Relaxed crystal structures

Ag3PdGaO4 (P4/nmm), relaxed in r2SCAN:
{"group": "P4/nmm", "origin": 2, "cell": {"a": 6.781, "c": 5.661}, "sites": [["Ag", "2c", 0.25, 0.25, 0.2335], ["Ag", "4d", 0, 0, 0], ["Pd", "2c", 0.25, 0.25, 0.6876], ["Ga", "2b", 0.75, 0.25, 0.5], ["O", "8i", 0.25, 0.5437, 0.714]]}

Ag3PdGaO4 (P21/m), relaxed in r2SCAN:
{"group": "P2_1/m", "cell": {"a": 5.218, "b": 3.039, "c": 15.116, "beta": 97.09}, "sites": [["Ga", "2e", 0.1495, 0.25, 0.2113], ["Pd", "2e", 0.6493, 0.75, 0.2087], ["Ag", "2e", 0.7546, 0.25, -0.0016], ["Ag", "2e", 0.0555, 0.75, 0.4263], ["Ag", "2e", 0.5574, 0.25, 0.4272], ["O", "2e", 0.8045, 0.25, 0.1383], ["O", "2e", 0.2882, 0.75, 0.1417], ["O", "2e", 0.0113, 0.75, 0.2756], ["O", "2e", 0.4962, 0.25, 0.2781]]}

Ag3PdGaO4 (P-3m1), relaxed in r2SCAN:
{"group": "P-3m1", "cell": {"a": 3.03, "c": 29.913}, "sites": [["Ag", "1a", 0, 0, 0], ["O", "2c", 0, 0, 0.0702], ["Ga", "2d", "1/3", "2/3", 0.1032], ["O", "2d", "2/3", "1/3", 0.1363], ["Ag", "2d", "2/3", "1/3", 0.2068], ["O", "2d", "2/3", "1/3", 0.2766], ["Pd", "2c", 0, 0, 0.3138], ["O", "2d", "1/3", "2/3", 0.35], ["Ag", "2d", "1/3", "2/3", 0.425], ["Ag", "1b", 0, 0, 0.5]]}

Ag3PdGaO4 (P21/m), relaxed in r2SCAN:
{"group": "P2_1/m", "cell": {"a": 16.139, "b": 2.988, "c": 14.991, "beta": 79.12}, "sites": [["Ga", "2e", 0.0225, 0.25, 0.2054], ["Ga", "2e", 0.1815, 0.75, 0.1766], ["Ga", "2e", 0.8631, 0.75, 0.2339], ["Pd", "2e", 0.3481, 0.25, 0.1567], ["Pd", "2e", 0.6963, 0.25, 0.2613], ["Pd", "2e", 0.5094, 0.75, 0.2299], ["O", "2e", 0.4092, 0.75, 0.0827], ["O", "2e", 0.2431, 0.25, 0.0981], ["O", "2e", 0.0785, 0.75, 0.125], ["O", "2e", 0.9157, 0.25, 0.155], ["O", "2e", 0.7555, 0.75, 0.1815], ["O", "2e", 0.5947, 0.25, 0.2017], ["Ag", "2e", 0.4069, 0.75, 0.9432], ["Ag", "2e", 0.2457, 0.25, 0.9583], ["Ag", "2e", 0.082, 0.75, 0.9849], ["O", "2e", 0.6445, 0.75, 0.3412], ["O", "2e", 0.8051, 0.25, 0.3091], ["O", "2e", 0.9677, 0.75, 0.2803], ["O", "2e", 0.1291, 0.25, 0.251], ["O", "2e", 0.2852, 0.75, 0.2295], ["O", "2e", 0.4257, 0.25, 0.2463], ["Ag", "2e", 0.6535, 0.75, 0.4874], ["Ag", "2e", 0.8125, 0.25, 0.4593], ["Ag", "2e", 0.9741, 0.75, 0.4301], ["Ag", "2e", 0.137, 0.25, 0.4], ["Ag", "2e", 0.302, 0.75, 0.3745], ["Ag", "2e", 0.5123, 0.25, 0.4169]]}

Ag3PdGaO4 (P2/m), relaxed in r2SCAN:
{"group": "P2/m", "cell": {"a": 16.401, "b": 2.994, "c": 9.075, "beta": 126.53}, "sites": [["Ga", "1a", 0, 0, 0], ["Ga", "2n", 0.132, 0.5, 0.9371], ["Pd", "2m", 0.2736, 0, 0.8801], ["Pd", "1e", 0.5, 0.5, 0], ["O", "2n", 0.7386, 0.5, 0.278], ["O", "2m", 0.876, 0, 0.2211], ["O", "2n", 0.0144, 0.5, 0.1631], ["O", "2m", 0.1407, 0, 0.0851], ["O", "2n", 0.2797, 0.5, 0.0382], ["O", "2m", 0.426, 0, 0.0224], ["Ag", "1c", 0, 0, 0.5], ["Ag", "2n", 0.1369, 0.5, 0.4458], ["Ag", "2m", 0.2649, 0, 0.385], ["Ag", "2n", 0.3978, 0.5, 0.3489], ["Ag", "2m", 0.5412, 0, 0.3312]]}

Ag3PdGaO4 (P31m), relaxed in r2SCAN:
{"group": "P31m", "cell": {"a": 5.229, "c": 15.023}, "sites": [["Ag", "3c", 0.3393, 0, 0], ["O", "3c", 0.3311, 0, 0.1383], ["Ga", "3c", 0.6669, 0, 0.2066], ["O", "1a", 0, 0, 0.2724], ["O", "2b", "1/3", "2/3", 0.2694], ["Pd", "1a", 0, 0, 0.4175], ["Ag", "2b", "1/3", "2/3", 0.416], ["Ag", "3c", 0.6733, 0, 0.5632], ["O", "3c", 0.6274, 0, 0.7103], ["Ag", "1a", 0, 0, 0.7796], ["Pd", "2b", "1/3", "2/3", 0.7864], ["O", "3c", 0.3574, 0, 0.8616]]}

Ag3PdGaO4 (P21/m), relaxed in r2SCAN:
{"group": "P2_1/m", "cell": {"a": 11.114, "b": 2.972, "c": 14.95, "beta": 71.65}, "sites": [["Ga", "2e", 0.7601, 0.25, 0.25], ["Ga", "2e", 0.0018, 0.75, 0.2104], ["Pd", "2e", 0.2502, 0.25, 0.1769], ["Pd", "2e", 0.4934, 0.75, 0.2273], ["O", "2e", 0.3462, 0.75, 0.0966], ["O", "2e", 0.1002, 0.25, 0.1255], ["O", "2e", 0.8547, 0.75, 0.1654], ["O", "2e", 0.623, 0.25, 0.1912], ["O", "2e", 0.6806, 0.75, 0.3326], ["O", "2e", 0.9194, 0.25, 0.2917], ["O", "2e", 0.152, 0.75, 0.2586], ["O", "2e", 0.3651, 0.25, 0.2565], ["Ag", "2e", 0.3611, 0.75, 0.9548], ["Ag", "2e", 0.1229, 0.25, 0.9799], ["Ag", "2e", 0.7406, 0.75, 0.4603], ["Ag", "2e", 0.9767, 0.25, 0.4266], ["Ag", "2e", 0.2203, 0.75, 0.3946], ["Ag", "2e", 0.5008, 0.25, 0.413]]}

Ag3PdGaO4 (P21/m), relaxed in r2SCAN:
{"group": "P2_1/m", "cell": {"a": 21.264, "b": 2.996, "c": 15.004, "beta": 81.98}, "sites": [["Pd", "2e", 0.6483, 0.25, 0.2718], ["Ga", "2e", 0.7732, 0.75, 0.2542], ["Ga", "2e", 0.8928, 0.25, 0.2345], ["Pd", "2e", 0.0182, 0.75, 0.2041], ["Ga", "2e", 0.1431, 0.25, 0.179], ["Ga", "2e", 0.2624, 0.75, 0.1585], ["Pd", "2e", 0.3874, 0.25, 0.1484], ["Pd", "2e", 0.508, 0.75, 0.2311], ["O", "2e", 0.5721, 0.25, 0.2061], ["O", "2e", 0.6931, 0.75, 0.1953], ["O", "2e", 0.8136, 0.25, 0.1777], ["O", "2e", 0.9347, 0.75, 0.156], ["O", "2e", 0.0625, 0.25, 0.1236], ["O", "2e", 0.1837, 0.75, 0.1019], ["O", "2e", 0.3076, 0.25, 0.0835], ["O", "2e", 0.4336, 0.75, 0.078], ["O", "2e", 0.6094, 0.75, 0.3484], ["O", "2e", 0.7306, 0.25, 0.3258], ["O", "2e", 0.8529, 0.75, 0.3057], ["O", "2e", 0.9746, 0.25, 0.2836], ["O", "2e", 0.1015, 0.75, 0.2524], ["O", "2e", 0.2222, 0.25, 0.2302], ["O", "2e", 0.3396, 0.75, 0.2176], ["O", "2e", 0.4452, 0.25, 0.2435], ["Ag", "2e", 0.4313, 0.75, 0.9384], ["Ag", "2e", 0.3095, 0.25, 0.944], ["Ag", "2e", 0.1856, 0.75, 0.962], ["Ag", "2e", 0.0624, 0.25, 0.9843], ["Ag", "2e", 0.6154, 0.75, 0.4955], ["Ag", "2e", 0.7349, 0.25, 0.4772], ["Ag", "2e", 0.8565, 0.75, 0.4564], ["Ag", "2e", 0.9792, 0.25, 0.4313], ["Ag", "2e", 0.1024, 0.75, 0.4035], ["Ag", "2e", 0.2264, 0.25, 0.3804], ["Ag", "2e", 0.3517, 0.75, 0.3638], ["Ag", "2e", 0.5092, 0.25, 0.4177]]}

Ag3PdGaO4 (C2/m), relaxed in r2SCAN:
{"group": "C2/m", "cell": {"a": 29.893, "b": 2.987, "c": 16.029, "beta": 83.96}, "sites": [["Ga", "4i", 0.6049, 0, 0.9951], ["Ga", "4i", 0.0859, 0, 0.1526], ["Ga", "4i", 0.1237, 0, 0.8379], ["Pd", "4i", 0.571, 0, 0.3194], ["Pd", "4i", 0.6366, 0, 0.6729], ["Pd", "4i", 0.1048, 0, 0.4941], ["O", "4i", 0.1758, 0, 0.6244], ["O", "4i", 0.6617, 0, 0.7864], ["O", "4i", 0.1434, 0, 0.9491], ["O", "4i", 0.624, 0, 0.1091], ["O", "4i", 0.109, 0, 0.2658], ["O", "4i", 0.6105, 0, 0.4112], ["O", "4i", 0.0306, 0, 0.3697], ["O", "4i", 0.546, 0, 0.2033], ["O", "4i", 0.0644, 0, 0.0407], ["O", "4i", 0.5836, 0, 0.8807], ["O", "4i", 0.098, 0, 0.726], ["O", "4i", 0.5989, 0, 0.5777], ["Ag", "2a", 0, 0, 0], ["Ag", "2c", 0, 0, 0.5], ["Ag", "4i", 0.4809, 0, 0.1625], ["Ag", "4i", 0.9661, 0, 0.3232], ["Ag", "4i", 0.2482, 0, 0.6543], ["Ag", "4i", 0.7348, 0, 0.8092], ["Ag", "4i", 0.2166, 0, 0.9672], ["Ag", "4i", 0.697, 0, 0.1285], ["Ag", "4i", 0.1812, 0, 0.2947], ["Ag", "4i", 0.7086, 0, 0.505]]}

Ag3PdGaO4 (P2/m), relaxed in r2SCAN:
{"group": "P2/m", "cell": {"a": 16.317, "b": 2.987, "c": 15.036, "beta": 85.31}, "sites": [["Ga", "2n", 0.9749, 0.5, 0.2133], ["Ga", "2m", 0.131, 0, 0.1848], ["Ga", "2m", 0.8191, 0, 0.2424], ["Pd", "2n", 0.2943, 0.5, 0.1541], ["Pd", "2n", 0.6559, 0.5, 0.2649], ["Pd", "2m", 0.4805, 0, 0.2011], ["O", "2m", 0.6103, 0, 0.3405], ["O", "2n", 0.7687, 0.5, 0.3166], ["O", "2m", 0.928, 0, 0.2881], ["O", "2n", 0.0861, 0.5, 0.2588], ["O", "2m", 0.2435, 0, 0.2315], ["O", "2n", 0.3977, 0.5, 0.2164], ["O", "2m", 0.3401, 0, 0.0783], ["O", "2n", 0.1805, 0.5, 0.1074], ["O", "2m", 0.0222, 0, 0.1358], ["O", "2n", 0.8639, 0.5, 0.1655], ["O", "2m", 0.7091, 0, 0.1895], ["O", "2n", 0.5618, 0.5, 0.1883], ["Ag", "1a", 0, 0, 0], ["Ag", "2n", 0.1607, 0.5, 0.9701], ["Ag", "2m", 0.3196, 0, 0.9446], ["Ag", "1h", 0.5, 0.5, 0.5], ["Ag", "2m", 0.6449, 0, 0.4795], ["Ag", "2n", 0.7937, 0.5, 0.4603], ["Ag", "2m", 0.9444, 0, 0.4342], ["Ag", "2n", 0.0962, 0.5, 0.4063], ["Ag", "2m", 0.2478, 0, 0.3812], ["Ag", "2n", 0.399, 0.5, 0.3638]]}

Ag3PdGaO4 (P-1), relaxed in r2SCAN:
{"group": "P-1", "cell": {"a": 5.988, "b": 7.737, "c": 10.467, "alpha": 98.13, "beta": 89.98, "gamma": 101.29}, "sites": [["Ag", "2i", 0.1041, 0.4205, 0.1051], ["Ag", "2i", 0.1486, 0.5861, 0.4131], ["Ag", "2i", 0.179, 0.7256, 0.6758], ["Ag", "2i", 0.3156, 0.2738, 0.324], ["Ag", "2i", 0.3552, 0.4134, 0.5865], ["Ag", "2i", 0.394, 0.5804, 0.8949], ["Pd", "2i", 0.039, 0.1545, 0.795], ["Pd", "2i", 0.2499, 0.9995, 0.5001], ["Ga", "2i", 0.2548, 0, 0], ["Ga", "2i", 0.4603, 0.842, 0.208], ["O", "2i", 0.0334, 0.1315, 0.6019], ["O", "2i", 0.0429, 0.17, 0.991], ["O", "2i", 0.1702, 0.6746, 0.2106], ["O", "2i", 0.2485, 0.9823, 0.8095], ["O", "2i", 0.257, 0.0178, 0.1904], ["O", "2i", 0.3348, 0.3265, 0.7893], ["O", "2i", 0.4567, 0.8286, 0.0109], ["O", "2i", 0.4689, 0.8766, 0.3953]]}

Ag3PdGaO4 (P21/m), no spin, relaxed in r2SCAN:
{"group": "P2_1/m", "cell": {"a": 11.153, "b": 2.985, "c": 14.944, "beta": 70.63}, "sites": [["Ga", "2e", 0.7493, 0.25, 0.2544], ["Ga", "2e", -0.0075, 0.75, 0.2124], ["Pd", "2e", 0.2414, 0.25, 0.1771], ["Pd", "2e", 0.4862, 0.75, 0.2247], ["O", "2e", 0.3378, 0.75, 0.0964], ["O", "2e", 0.0922, 0.25, 0.1268], ["O", "2e", 0.8468, 0.75, 0.1682], ["O", "2e", 0.6156, 0.25, 0.1938], ["O", "2e", 0.6745, 0.75, 0.3362], ["O", "2e", 0.9104, 0.25, 0.295], ["O", "2e", 0.1429, 0.75, 0.26], ["O", "2e", 0.3583, 0.25, 0.2531], ["Ag", "2e", 0.3584, 0.75, 0.9539], ["Ag", "2e", 0.1221, 0.25, 0.9791], ["Ag", "2e", 0.7395, 0.75, 0.4613], ["Ag", "2e", 0.9765, 0.25, 0.426], ["Ag", "2e", 0.2186, 0.75, 0.3937], ["Ag", "2e", 0.4702, 0.75, 0.4211]]}
